Relaxed point defects in BiGeSbO6 (P312)

Each is one defect in a periodic cell, named by the atoms that it adds and removes. Nearby atoms may have rearranged, and its site needn't be the most stable one. Unless it was free, the lattice is the bulk crystal's, which may come from another functional.

O in place of one Bi atom (Bi7Ge8O49Sb8, charge -5), loosely relaxed in r2SCAN:
72
Lattice="0 0 -10.0328 -5.1385 -8.9001 0 -10.2769 0 0" pbc="T T T"
Bi -7.811 -4.327 -9.971
Bi -5.2 -0.035 -10.02
Bi -12.676 -4.206 -9.916
O -10.632 -1.707 -9.199
O -1.769 -2.058 -9.094
O -11.092 -7.183 -8.663
O -8.565 -6.137 -8.662
O -10.688 -4.542 -8.697
O -13.362 -8.84 -8.575
O -5.939 -7.252 -8.593
O -3.848 -2.826 -8.646
O -3.381 -0.072 -8.621
O -3.505 -5.887 -8.509
O -6 -4.54 -8.485
O -6.151 -1.582 -8.511
O -8.408 -2.746 -8.381
Sb -7.59 -7.538 -7.635
Sb -12.76 -7.313 -7.582
Ge -10.118 -5.922 -7.568
Ge -2.804 -1.604 -7.558
Ge -5.145 -5.983 -7.526
Sb -10.221 -2.835 -7.484
Sb -5.325 -3.008 -7.425
Ge -7.676 -1.295 -7.437
O -1.847 -0.262 -6.655
O -9.259 -7.317 -6.538
O -11.712 -6.015 -6.516
O -9.364 -4.652 -6.452
O -2.233 -2.984 -6.506
O -4.348 -1.55 -6.463
O -11.998 -8.769 -6.431
O -14.362 -7.133 -6.412
O -6.666 -6.299 -6.375
O -4.664 -4.526 -6.356
O -6.846 -2.689 -6.277
O -9.073 -1.267 -6.253
Bi -2.642 -4.463 -5.05
Bi -15.34 -8.783 -5.036
Bi -10.242 -8.805 -5.014
Bi -7.682 -4.581 -5.029
O -8.283 -8.898 -3.654
O -10.889 -4.485 -3.672
O -8.533 -2.844 -3.679
O -11.197 -1.606 -3.682
O -11.293 -7.181 -3.581
O -8.746 -6.136 -3.566
O -3.637 -6.078 -3.551
O -3.475 -2.714 -3.642
O -6.096 -1.579 -3.564
O -8.392 -0.02 -3.597
O -6.089 -7.089 -3.489
O -5.756 -4.454 -3.499
Sb -10.209 -2.956 -2.598
Ge -2.496 -1.419 -2.562
Ge -10.331 -5.937 -2.527
Sb -5.083 -2.932 -2.49
Ge -7.692 -1.482 -2.538
Sb -12.944 -7.372 -2.432
Sb -7.692 -7.41 -2.418
Ge -5.146 -5.887 -2.365
O -1.651 -2.833 -1.634
O -9.635 -4.515 -1.494
O -9.189 -1.727 -1.519
O -4.083 -1.586 -1.469
O -1.918 -0.056 -1.457
O -7.047 -0.023 -1.486
O -9.426 -7.26 -1.442
O -4.246 -7.14 -1.351
O -11.864 -6.026 -1.433
O -6.791 -5.97 -1.359
O -4.431 -4.415 -1.363
O -6.722 -2.715 -1.407

O in place of one Bi atom (Bi7Ge8O49Sb8, charge -2, atomic moments summing to 0.8 μB), loosely relaxed in r2SCAN:
72
Lattice="0 0 -10.0328 -5.1385 -8.9001 0 -10.2769 0 0" pbc="T T T"
O -0.513 -0.709 -9.418
O -1.05 -1.695 -8.673
O -11.181 -7.207 -8.606
O -6.079 -7.112 -8.597
O -8.716 -6.05 -8.59
O -10.929 -4.496 -8.582
O -5.778 -4.467 -8.593
O -8.588 -2.809 -8.574
O -3.492 -2.755 -8.558
O -6.092 -1.63 -8.578
O -8.262 -0.058 -8.605
O -3.28 -0.046 -8.553
O -3.534 -6.02 -8.544
Sb -7.67 -7.392 -7.557
Ge -7.695 -1.447 -7.551
Sb -12.861 -7.448 -7.549
Ge -10.281 -5.958 -7.515
Ge -5.154 -5.944 -7.528
Sb -10.213 -3.014 -7.499
Sb -5.148 -2.976 -7.487
Ge -2.652 -1.451 -7.466
O -9.343 -7.232 -6.464
O -1.626 -2.729 -6.531
O -9.292 -1.613 -6.479
O -1.889 -0.047 -6.477
O -4.23 -7.231 -6.449
O -11.846 -6.121 -6.439
O -6.721 -6.072 -6.396
O -9.634 -4.527 -6.401
O -4.499 -4.506 -6.414
O -6.814 -2.77 -6.449
O -4.163 -1.645 -6.379
O -7.04 -0.044 -6.402
Bi -15.405 -8.885 -4.987
Bi -10.311 -8.852 -4.99
Bi -12.839 -4.498 -4.983
Bi -7.689 -4.479 -4.984
O -11.218 -7.195 -3.565
O -6.05 -7.214 -3.601
O -8.701 -6.101 -3.573
O -3.528 -6.044 -3.628
O -10.924 -4.495 -3.568
O -5.766 -4.507 -3.593
O -8.618 -2.795 -3.644
O -3.478 -2.779 -3.594
O -6.14 -1.635 -3.595
O -0.996 -1.641 -3.602
O -8.352 -0.039 -3.601
O -3.247 -0.049 -3.647
Sb -7.698 -7.459 -2.493
Sb -12.876 -7.419 -2.472
Ge -5.125 -5.951 -2.492
Ge -10.273 -5.929 -2.497
Sb -5.132 -2.962 -2.528
Sb -10.253 -2.941 -2.489
Ge -7.729 -1.499 -2.507
Ge -2.563 -1.467 -2.51
O -4.205 -7.149 -1.457
O -6.737 -6.042 -1.483
O -6.779 -2.807 -1.457
O -1.68 -2.819 -1.473
O -9.221 -1.689 -1.464
O -6.994 -0.059 -1.478
O -1.984 -0.073 -1.468
O -9.383 -7.232 -1.44
O -11.846 -6.068 -1.415
O -9.604 -4.511 -1.431
O -4.473 -4.478 -1.437
O -4.162 -1.637 -1.446
Bi -7.683 -4.47 -0.019
Bi -2.598 -4.481 -0.017
Bi -5.157 -0.005 -0.01

O in place of one Bi atom (Bi7Ge8O49Sb8, charge -4, atomic moments summing to 0.9 μB), loosely relaxed in r2SCAN:
72
Lattice="0 0 -10.0328 -5.1385 -8.9001 0 -10.2769 0 0" pbc="T T T"
Bi -7.752 -4.352 -9.996
Bi -5.214 -0.024 -10.024
Bi -2.447 -4.228 -9.941
O -1.756 -1.967 -9.141
O -10.611 -1.658 -9.045
O -11.124 -7.198 -8.622
O -6.006 -7.207 -8.619
O -8.629 -6.076 -8.617
O -10.798 -4.53 -8.632
O -3.779 -2.842 -8.612
O -8.241 -0.003 -8.572
O -3.424 -0.035 -8.589
O -3.513 -5.937 -8.534
O -5.95 -4.517 -8.496
O -6.114 -1.577 -8.473
O -8.387 -2.821 -8.394
Sb -7.633 -7.482 -7.622
Sb -12.808 -7.368 -7.57
Ge -2.755 -1.553 -7.593
Ge -5.147 -5.981 -7.546
Ge -10.191 -5.932 -7.529
Sb -10.195 -2.906 -7.478
Sb -5.278 -3.006 -7.412
Ge -7.685 -1.355 -7.44
O -1.868 -2.861 -6.581
O -1.855 -0.189 -6.646
O -9.285 -7.261 -6.489
O -11.785 -6.055 -6.475
O -12.091 -8.828 -6.385
O -4.152 -7.183 -6.44
O -6.683 -6.226 -6.393
O -9.514 -4.578 -6.402
O -4.576 -4.531 -6.379
O -4.223 -1.64 -6.409
O -6.819 -2.701 -6.269
O -9.193 -1.435 -6.318
Bi -10.256 -8.835 -5.004
Bi -5.118 -8.816 -5.036
Bi -7.688 -4.559 -5.001
Bi -2.581 -4.435 -5.036
O -8.299 -8.896 -3.655
O -8.543 -2.839 -3.658
O -11.216 -1.628 -3.688
O -11.242 -7.207 -3.579
O -6.075 -7.094 -3.555
O -3.574 -6.03 -3.607
O -10.89 -4.504 -3.649
O -3.483 -2.703 -3.647
O -6.109 -1.568 -3.565
O -8.395 -0.02 -3.621
O -8.723 -6.119 -3.548
O -5.767 -4.441 -3.54
Sb -10.222 -2.958 -2.576
Ge -2.503 -1.427 -2.558
Sb -12.92 -7.377 -2.474
Ge -10.306 -5.944 -2.503
Sb -5.094 -2.916 -2.503
Ge -7.712 -1.467 -2.529
Sb -7.671 -7.415 -2.434
Ge -5.132 -5.879 -2.429
O -1.667 -2.844 -1.63
O -9.636 -4.51 -1.465
O -9.213 -1.711 -1.511
O -4.09 -1.582 -1.464
O -1.89 -0.059 -1.483
O -7.053 -0.017 -1.49
O -9.394 -7.257 -1.426
O -4.238 -7.13 -1.429
O -11.856 -6.045 -1.439
O -6.76 -5.975 -1.406
O -4.436 -4.415 -1.403
O -6.73 -2.711 -1.414

O in place of one Sb atom (Bi8Ge8O49Sb7, charge +1), loosely relaxed in r2SCAN:
72
Lattice="0 0 -10.0328 -5.1385 -8.9001 0 -10.2769 0 0" pbc="T T T"
Bi -12.849 -4.501 -9.99
Bi -10.317 -8.785 -9.909
O -3.573 -6.054 -8.79
O -6.083 -7.201 -8.734
O -5.79 -4.434 -8.658
O -11.104 -7.29 -8.596
O -8.683 -6.054 -8.597
O -10.925 -4.484 -8.649
O -3.468 -2.751 -8.623
O -8.572 -2.643 -8.564
O -0.98 -1.614 -8.59
O -3.237 -0.037 -8.601
O -6.121 -1.528 -8.503
O -13.632 -8.864 -8.347
Ge -5.079 -5.92 -7.728
O -13.381 -7.72 -7.531
Sb -7.683 -7.388 -7.543
Ge -10.356 -5.987 -7.532
Sb -10.242 -2.97 -7.541
Sb -5.103 -2.953 -7.528
Ge -2.548 -1.477 -7.527
Ge -7.662 -1.452 -7.337
O -14.535 -7.42 -6.735
O -4.379 -4.551 -6.551
O -6.569 -6.107 -6.514
O -9.569 -4.503 -6.507
O -1.642 -2.799 -6.461
O -1.866 -0.042 -6.485
O -9.321 -7.207 -6.432
O -11.849 -5.992 -6.447
O -6.744 -2.841 -6.42
O -9.294 -1.675 -6.356
O -4.107 -1.642 -6.436
O -7.066 -0.136 -6.215
Bi -12.759 -4.559 -5.152
Bi -10.337 -8.864 -5.081
Bi -7.712 -4.511 -5.029
Bi -10.278 -0.078 -4.962
O -11.21 -7.255 -3.563
O -6.07 -7.206 -3.598
O -8.736 -6.102 -3.577
O -3.562 -6.103 -3.641
O -10.957 -4.511 -3.596
O -5.79 -4.475 -3.617
O -8.587 -2.822 -3.581
O -3.435 -2.8 -3.567
O -6.121 -1.601 -3.554
O -0.946 -1.607 -3.583
O -3.174 -0.055 -3.573
O -8.408 -0.089 -3.517
Sb -12.874 -7.431 -2.499
Sb -7.712 -7.414 -2.503
Ge -10.298 -5.96 -2.507
Ge -5.149 -5.909 -2.55
Sb -10.257 -2.992 -2.523
Sb -5.12 -2.96 -2.517
Ge -7.687 -1.515 -2.48
Ge -2.554 -1.479 -2.508
O -4.277 -7.226 -1.483
O -6.741 -6.03 -1.462
O -4.453 -4.503 -1.467
O -9.379 -7.25 -1.422
O -11.88 -6.072 -1.437
O -9.624 -4.531 -1.449
O -6.773 -2.797 -1.424
O -1.631 -2.762 -1.448
O -9.264 -1.684 -1.421
O -4.141 -1.594 -1.446
O -7.067 -0.043 -1.374
O -1.875 -0.033 -1.405
Bi -5.198 -8.894 -0.072
Bi -7.741 -4.437 -0.005

O in place of one Sb atom (Bi8Ge8O49Sb7, charge -1, atomic moments summing to 1.8 μB), loosely relaxed in r2SCAN:
72
Lattice="0 0 -10.0328 -5.1385 -8.9001 0 -10.2769 0 0" pbc="T T T"
Bi -10.345 -8.807 -9.951
Bi -7.661 -4.453 -10.017
O -11.091 -7.087 -8.783
O -10.872 -4.362 -8.714
O -13.41 -8.831 -8.618
O -13.93 -6.583 -8.649
O -8.678 -6.014 -8.625
O -5.624 -4.656 -8.616
O -3.408 -2.798 -8.624
O -8.567 -2.601 -8.626
O -6.075 -1.674 -8.581
O -0.982 -1.511 -8.579
O -3.305 -0.045 -8.595
O -6.123 -7.278 -8.545
O -13.198 -7.583 -7.974
Ge -10.368 -5.885 -7.595
Sb -5.067 -3.07 -7.566
Sb -10.219 -2.877 -7.572
Sb -7.799 -7.394 -7.519
Ge -2.578 -1.469 -7.52
Ge -5.148 -6.089 -7.378
Ge -7.577 -1.469 -7.392
O -11.877 -5.869 -6.563
O -9.461 -7.167 -6.504
O -4.366 -4.591 -6.475
O -9.586 -4.433 -6.537
O -6.746 -2.958 -6.509
O -1.604 -2.737 -6.475
O -4.131 -1.728 -6.458
O -6.808 -6.041 -6.442
O -9.221 -1.589 -6.442
O -2.016 -0.018 -6.433
O -6.915 -0.208 -6.334
O -4.43 -7.27 -6.237
Bi -5.151 -8.863 -5.059
Bi -12.75 -4.527 -5.132
Bi -5.216 -0.016 -5.129
Bi -7.77 -4.454 -5.026
O -11.209 -7.22 -3.612
O -8.683 -6.127 -3.576
O -3.545 -6.016 -3.589
O -10.872 -4.522 -3.579
O -5.834 -4.48 -3.586
O -8.636 -2.751 -3.554
O -3.479 -2.812 -3.554
O -6.159 -1.606 -3.572
O -8.406 -0.027 -3.567
O -6.035 -7.207 -3.549
O -1.017 -1.709 -3.453
O -3.136 -0.09 -3.525
Sb -7.689 -7.455 -2.494
Sb -12.856 -7.391 -2.54
Ge -10.249 -5.976 -2.529
Ge -5.142 -5.89 -2.524
Sb -10.263 -3.009 -2.454
Sb -5.153 -2.945 -2.517
Ge -7.731 -1.46 -2.499
Ge -2.581 -1.53 -2.472
O -4.228 -7.172 -1.459
O -11.826 -6.061 -1.468
O -9.365 -7.27 -1.439
O -6.723 -6.087 -1.407
O -9.551 -4.546 -1.421
O -4.508 -4.472 -1.43
O -6.808 -2.754 -1.437
O -9.299 -1.64 -1.389
O -4.146 -1.628 -1.418
O -7.087 -0.013 -1.426
O -1.671 -2.895 -1.332
O -1.89 -0.075 -1.348
Bi -5.207 -8.836 -0.045
Bi -12.772 -4.495 -0.016

O in place of one Sb atom (Bi8Ge8O49Sb7, charge -3), loosely relaxed in r2SCAN:
72
Lattice="0 0 -10.0328 -5.1385 -8.9001 0 -10.2769 0 0" pbc="T T T"
Bi -10.382 -8.847 -9.967
Bi -12.857 -4.534 -10.032
Bi -7.574 -4.406 -9.988
Bi -15.215 -8.868 -9.861
O -10.974 -7.05 -9.084
O -10.937 -4.405 -8.781
O -8.564 -5.987 -8.666
O -8.342 -0.2 -8.718
O -8.591 -2.877 -8.595
O -3.45 -2.807 -8.574
O -6.115 -1.736 -8.586
O -0.965 -1.574 -8.582
O -3.215 -0.032 -8.632
O -5.634 -4.626 -8.504
O -5.968 -7.252 -8.423
O -13.754 -6.073 -8.255
Ge -10.323 -5.976 -7.825
Sb -10.263 -2.976 -7.574
Sb -7.721 -7.39 -7.544
O -12.838 -6.887 -7.467
Sb -5.126 -3.024 -7.479
Ge -2.574 -1.463 -7.543
Ge -7.683 -1.38 -7.523
Ge -5.101 -6.024 -7.226
O -11.932 -6.001 -6.765
O -9.474 -7.237 -6.659
O -9.755 -4.587 -6.554
O -6.813 -2.91 -6.467
O -1.654 -2.761 -6.482
O -9.261 -1.693 -6.465
O -4.146 -1.638 -6.462
O -6.865 -6.001 -6.405
O -6.968 -0.206 -6.361
O -1.987 -0.023 -6.437
O -4.47 -4.46 -6.264
O -4.506 -7.165 -6.004
Bi -10.409 -8.889 -5.19
Bi -5.138 -8.896 -5.067
Bi -7.83 -4.419 -5.064
Bi -12.815 -4.45 -5.001
O -11.245 -7.144 -3.674
O -13.552 -8.875 -3.569
O -8.653 -6.184 -3.603
O -10.784 -4.501 -3.592
O -5.933 -4.514 -3.575
O -3.495 -2.891 -3.624
O -8.635 -2.694 -3.562
O -6.151 -1.591 -3.625
O -3.158 -0.153 -3.603
O -6.011 -7.291 -3.513
O -3.595 -5.955 -3.536
O -1.027 -1.776 -3.501
Sb -5.186 -2.963 -2.57
Sb -7.694 -7.55 -2.495
Sb -12.852 -7.332 -2.546
Ge -10.209 -5.969 -2.547
Ge -5.202 -5.932 -2.482
Ge -2.567 -1.558 -2.482
Ge -7.724 -1.413 -2.522
Sb -10.234 -3 -2.422
O -12.189 -8.866 -1.485
O -9.404 -7.328 -1.508
O -11.815 -5.988 -1.523
O -6.804 -2.685 -1.464
O -4.129 -1.722 -1.487
O -4.159 -7.114 -1.384
O -6.75 -6.17 -1.401
O -9.477 -4.547 -1.432
O -4.621 -4.474 -1.422
O -11.939 -2.929 -1.367
O -9.273 -1.616 -1.387
O -1.923 -0.152 -1.396

O in place of one Sb atom (Bi8Ge8O49Sb7, charge -5), loosely relaxed in r2SCAN:
72
Lattice="0 0 -10.0328 -5.1385 -8.9001 0 -10.2769 0 0" pbc="T T T"
Bi -10.657 -8.662 -9.876
Bi -15.158 -8.575 -9.872
Bi -7.731 -4.373 -9.909
Bi -12.741 -5.046 -9.759
O -7.772 -0.026 -9.635
O -11.273 -6.747 -8.91
O -3.954 -6.361 -8.908
O -6.266 -7.235 -8.592
O -8.748 -5.982 -8.573
O -5.87 -4.501 -8.607
O -10.835 -4.263 -8.61
O -3.384 -2.862 -8.54
O -8.51 -2.673 -8.495
O -0.918 -1.418 -8.454
O -3.381 -0.061 -8.519
O -6.04 -1.594 -8.44
O -13.433 -8.885 -8.248
Sb -7.87 -7.382 -7.506
Ge -5.11 -6.127 -7.518
Ge -10.456 -5.828 -7.538
Sb -5.081 -3.06 -7.54
Sb -10.185 -2.826 -7.474
Ge -2.578 -1.465 -7.523
Ge -7.542 -1.387 -7.258
O -9.567 -7.188 -6.524
O -6.836 -6.052 -6.454
O -11.931 -5.759 -6.518
O -4.432 -4.637 -6.543
O -7.252 -8.883 -6.363
O -4.468 -7.352 -6.388
O -9.564 -4.413 -6.438
O -6.717 -2.911 -6.404
O -1.564 -2.652 -6.391
O -4.095 -1.792 -6.377
O -9.181 -1.606 -6.293
O -6.845 -0.19 -6.136
Bi -5.224 -8.801 -5.091
Bi -12.77 -4.437 -5.145
Bi -7.711 -4.46 -5.021
Bi -5.095 -0.089 -5.048
O -11.161 -7.167 -3.743
O -3.573 -6.055 -3.701
O -8.431 -0.088 -3.667
O -8.654 -6.109 -3.55
O -10.891 -4.476 -3.589
O -5.769 -4.438 -3.553
O -6.123 -1.703 -3.607
O -6.07 -7.149 -3.548
O -8.633 -2.818 -3.533
O -3.451 -2.694 -3.462
O -1.001 -1.629 -3.446
O -3.125 -0.045 -3.413
Sb -12.837 -7.427 -2.735
Ge -10.251 -5.934 -2.561
Ge -7.705 -1.509 -2.552
Ge -5.115 -5.871 -2.528
Sb -7.668 -7.422 -2.38
Sb -10.301 -2.95 -2.413
Sb -5.07 -2.924 -2.415
Ge -2.532 -1.472 -2.306
O -6.885 -0.013 -1.739
O -4.168 -7.219 -1.579
O -11.874 -6.137 -1.577
O -9.396 -7.2 -1.428
O -6.676 -6.031 -1.375
O -9.632 -4.528 -1.419
O -4.421 -4.518 -1.426
O -6.77 -2.746 -1.4
O -9.222 -1.612 -1.415
O -6.946 -8.89 -1.267
O -1.636 -2.803 -1.298
O -4.157 -1.57 -1.31

O in place of one Sb atom (Bi8Ge8O49Sb7, charge -7), relaxed in r2SCAN:
72
Lattice="0 0 -10.0328 -5.1385 -8.9001 0 -10.2769 0 0" pbc="T T T"
Bi -15.359 -8.894 -9.966
Bi -10.308 -8.86 -9.958
Bi -12.862 -4.511 -9.964
Bi -7.709 -4.46 -9.99
O -10.986 -7.038 -9.173
O -3.842 -5.991 -9.181
O -8.303 -0.325 -9.18
O -5.924 -4.123 -8.863
O -8.878 -3.066 -8.868
O -8.344 -6.139 -8.829
O -3.126 -0.035 -8.651
O -3.536 -2.695 -8.65
O -1.026 -1.71 -8.642
O -5.773 -7.404 -8.228
O -11.233 -4.659 -8.222
O -6.109 -1.283 -8.217
O -12.851 -7.409 -7.484
Sb -7.722 -7.351 -7.532
Ge -4.261 -6.458 -7.518
Ge -11.165 -6.434 -7.513
Sb -10.205 -2.988 -7.539
Sb -5.186 -3.015 -7.538
Ge -2.566 -1.484 -7.548
Ge -7.692 -0.453 -7.517
O -9.681 -7.413 -6.825
O -4.165 -4.688 -6.832
O -9.271 -1.261 -6.834
O -1.565 -2.658 -6.423
O -4.076 -1.778 -6.414
O -2.063 -0.033 -6.411
O -7.124 -6.153 -6.212
O -9.476 -4.083 -6.196
O -6.524 -3.091 -6.218
O -4.506 -7.086 -5.877
O -11.576 -5.918 -5.867
O -7.043 -0.345 -5.87
Bi -5.178 -8.895 -5.098
Bi -7.702 -4.45 -5.067
Bi -12.805 -4.42 -5.096
Bi -5.128 -0.058 -5.099
O -11.15 -7.297 -3.556
O -6.042 -7.251 -3.583
O -3.509 -6.025 -3.557
O -10.96 -4.497 -3.579
O -5.717 -4.509 -3.556
O -8.665 -2.713 -3.556
O -3.505 -2.722 -3.565
O -1.04 -1.681 -3.566
O -6.119 -1.623 -3.582
O -3.173 -0.058 -3.565
O -8.436 -0.044 -3.561
O -8.729 -6.129 -3.541
Sb -12.836 -7.425 -2.561
Sb -7.695 -7.444 -2.494
Ge -10.29 -5.954 -2.514
Ge -5.105 -5.949 -2.519
Sb -10.305 -2.964 -2.493
Sb -5.123 -2.959 -2.494
Ge -7.717 -1.467 -2.52
Ge -2.575 -1.487 -2.48
O -4.218 -7.288 -1.518
O -11.892 -6.062 -1.509
O -6.778 -2.71 -1.456
O -6.995 -0.033 -1.515
O -9.369 -7.255 -1.433
O -6.64 -6.159 -1.44
O -9.71 -4.515 -1.439
O -4.445 -4.499 -1.433
O -1.651 -2.742 -1.414
O -4.126 -1.659 -1.416
O -9.302 -1.608 -1.435
O -1.942 -0.063 -1.416

O in place of one Sb atom (Bi8Ge8O49Sb7, charge -2, atomic moments summing to 0.9 μB), loosely relaxed in r2SCAN:
72
Lattice="0 0 -10.0328 -5.1385 -8.9001 0 -10.2769 0 0" pbc="T T T"
Bi -10.366 -8.876 -9.982
Bi -7.61 -4.41 -10.015
Bi -15.231 -8.887 -9.874
O -11.06 -7.119 -8.953
O -10.943 -4.444 -8.755
O -8.591 -6.027 -8.672
O -8.364 -0.211 -8.712
O -8.606 -2.89 -8.587
O -3.455 -2.796 -8.582
O -6.121 -1.725 -8.595
O -0.97 -1.599 -8.586
O -3.215 -0.043 -8.622
O -5.632 -4.628 -8.515
O -5.97 -7.243 -8.435
O -13.722 -6.063 -8.288
Ge -10.291 -5.975 -7.788
Sb -10.276 -2.989 -7.558
Sb -7.715 -7.415 -7.535
O -12.838 -6.876 -7.516
Sb -5.124 -3.019 -7.494
Ge -2.571 -1.473 -7.534
Ge -7.695 -1.395 -7.525
Ge -5.13 -6.004 -7.257
O -11.975 -6.038 -6.754
O -9.462 -7.237 -6.634
O -9.771 -4.603 -6.536
O -6.808 -2.911 -6.478
O -1.667 -2.776 -6.477
O -9.271 -1.701 -6.454
O -4.151 -1.641 -6.46
O -6.828 -6.046 -6.38
O -6.989 -0.213 -6.361
O -1.958 -0.037 -6.438
O -4.469 -4.475 -6.288
O -4.376 -7.183 -6.122
Bi -10.423 -8.897 -5.177
Bi -15.381 -8.891 -5.061
Bi -7.798 -4.419 -5.034
Bi -2.572 -4.41 -4.956
O -11.246 -7.139 -3.653
O -13.536 -8.879 -3.567
O -8.659 -6.152 -3.587
O -10.815 -4.492 -3.578
O -5.91 -4.505 -3.587
O -3.49 -2.867 -3.626
O -8.622 -2.702 -3.571
O -6.15 -1.6 -3.617
O -3.171 -0.127 -3.608
O -6.015 -7.269 -3.54
O -3.592 -5.965 -3.541
O -1.016 -1.742 -3.515
Sb -5.183 -2.961 -2.559
Sb -7.699 -7.531 -2.501
Sb -12.849 -7.333 -2.528
Ge -10.218 -5.957 -2.536
Ge -5.194 -5.936 -2.485
Ge -2.566 -1.514 -2.496
Ge -7.716 -1.418 -2.518
Sb -10.231 -2.983 -2.447
O -12.184 -8.876 -1.474
O -9.401 -7.298 -1.484
O -11.813 -5.994 -1.49
O -6.804 -2.699 -1.456
O -4.124 -1.715 -1.487
O -4.166 -7.126 -1.39
O -6.746 -6.151 -1.416
O -9.5 -4.523 -1.422
O -4.595 -4.474 -1.436
O -11.939 -2.895 -1.388
O -9.266 -1.619 -1.397
O -1.929 -0.128 -1.401
Bi -12.837 -4.452 -0.052

O in place of one Sb atom (Bi8Ge8O49Sb7, charge -4, atomic moments summing to 0.9 μB), loosely relaxed in r2SCAN:
72
Lattice="0 0 -10.0328 -5.1385 -8.9001 0 -10.2769 0 0" pbc="T T T"
Bi -5.156 -8.683 -10.028
Bi -10.486 -8.679 -9.885
Bi -7.716 -4.376 -9.921
Bi -12.773 -4.909 -9.808
O -12.958 -8.691 -9.418
O -11.18 -6.824 -8.928
O -3.857 -6.224 -8.855
O -6.211 -7.23 -8.622
O -8.693 -5.977 -8.573
O -5.88 -4.485 -8.592
O -10.825 -4.298 -8.608
O -3.4 -2.84 -8.568
O -3.326 -0.039 -8.564
O -8.501 -2.693 -8.46
O -0.925 -1.458 -8.487
O -6.079 -1.596 -8.437
O -8.467 -0.125 -8.278
Ge -10.43 -5.865 -7.557
Sb -7.819 -7.373 -7.509
Ge -5.06 -6.095 -7.529
Sb -5.075 -3.046 -7.54
Sb -10.192 -2.857 -7.465
Ge -2.57 -1.468 -7.528
Ge -7.536 -1.463 -7.204
O -9.52 -7.203 -6.532
O -6.788 -6.064 -6.452
O -11.886 -5.813 -6.513
O -4.423 -4.607 -6.523
O -7.193 -8.894 -6.407
O -4.425 -7.35 -6.425
O -9.559 -4.429 -6.43
O -1.585 -2.685 -6.416
O -4.102 -1.737 -6.418
O -6.687 -2.911 -6.35
O -9.191 -1.614 -6.29
O -6.872 -0.156 -6.202
Bi -5.193 -8.771 -5.092
Bi -12.752 -4.494 -5.148
Bi -5.135 -0.051 -5.054
Bi -7.719 -4.49 -5.007
O -11.191 -7.196 -3.698
O -3.587 -6.078 -3.675
O -6.087 -7.124 -3.567
O -8.697 -6.112 -3.559
O -10.891 -4.485 -3.586
O -6.125 -1.651 -3.574
O -8.415 -0.094 -3.635
O -5.78 -4.427 -3.547
O -8.613 -2.821 -3.507
O -3.462 -2.707 -3.506
O -0.974 -1.623 -3.459
O -3.106 -0.048 -3.443
Sb -12.865 -7.436 -2.673
Ge -10.283 -5.936 -2.544
Ge -5.129 -5.86 -2.525
Ge -7.7 -1.505 -2.516
Sb -7.691 -7.404 -2.429
Sb -10.293 -2.961 -2.421
Sb -5.067 -2.912 -2.43
Ge -2.532 -1.502 -2.382
O -4.231 -7.224 -1.555
O -11.891 -6.132 -1.557
O -6.974 -0.01 -1.607
O -9.397 -7.221 -1.429
O -6.7 -6.044 -1.381
O -9.645 -4.538 -1.41
O -4.434 -4.507 -1.42
O -6.748 -2.732 -1.386
O -9.228 -1.627 -1.378
O -6.976 -8.88 -1.289
O -1.632 -2.778 -1.319
O -4.122 -1.566 -1.343

O in place of one Sb atom (Bi8Ge8O49Sb7, charge -6, atomic moments summing to 0.9 μB), loosely relaxed in r2SCAN:
72
Lattice="0 0 -10.0328 -5.1385 -8.9001 0 -10.2769 0 0" pbc="T T T"
Bi -10.267 -8.861 -9.983
Bi -12.856 -4.474 -9.985
Bi -7.71 -4.466 -9.977
Bi -10.252 -0.018 -9.987
O -11.066 -7.106 -9.117
O -3.746 -6.007 -9.125
O -8.336 -0.261 -9.141
O -8.404 -6.137 -8.807
O -5.917 -4.2 -8.821
O -8.83 -3.037 -8.831
O -3.542 -2.705 -8.64
O -1.018 -1.723 -8.631
O -3.121 -0.033 -8.638
O -5.804 -7.351 -8.273
O -11.175 -4.659 -8.263
O -6.131 -1.337 -8.279
O -12.857 -7.417 -7.519
Sb -7.715 -7.342 -7.523
Ge -11.046 -6.375 -7.509
Ge -4.386 -6.376 -7.522
Sb -10.197 -3.007 -7.528
Sb -5.202 -3.014 -7.537
Ge -2.564 -1.489 -7.537
Ge -7.698 -0.604 -7.534
O -9.633 -7.37 -6.773
O -4.244 -4.665 -6.773
O -9.25 -1.338 -6.783
O -1.572 -2.686 -6.424
O -4.094 -1.758 -6.421
O -2.032 -0.031 -6.415
O -6.592 -3.015 -6.253
O -7.047 -6.135 -6.233
O -9.497 -4.174 -6.218
O -4.394 -7.131 -5.927
O -11.673 -5.98 -5.911
O -7.053 -0.22 -5.936
Bi -5.165 -8.892 -5.072
Bi -12.812 -4.426 -5.069
Bi -7.698 -4.443 -5.079
Bi -5.137 -0.058 -5.073
O -6.033 -7.25 -3.594
O -8.732 -6.12 -3.551
O -10.967 -4.497 -3.587
O -5.706 -4.512 -3.562
O -8.665 -2.706 -3.563
O -3.507 -2.72 -3.574
O -1.038 -1.673 -3.578
O -6.123 -1.622 -3.589
O -8.42 -0.04 -3.554
O -3.18 -0.048 -3.579
O -11.154 -7.29 -3.548
O -3.507 -6.033 -3.545
Sb -12.832 -7.426 -2.535
Sb -7.697 -7.43 -2.508
Ge -10.29 -5.945 -2.513
Ge -5.102 -5.949 -2.513
Sb -10.302 -2.96 -2.502
Sb -5.127 -2.963 -2.497
Ge -7.714 -1.468 -2.513
Ge -2.578 -1.48 -2.498
O -4.221 -7.289 -1.499
O -11.884 -6.058 -1.491
O -6.778 -2.717 -1.457
O -6.989 -0.039 -1.496
O -9.366 -7.244 -1.431
O -6.642 -6.156 -1.447
O -9.711 -4.505 -1.442
O -4.443 -4.498 -1.423
O -1.65 -2.729 -1.426
O -4.127 -1.658 -1.426
O -9.304 -1.604 -1.432
O -1.953 -0.056 -1.431
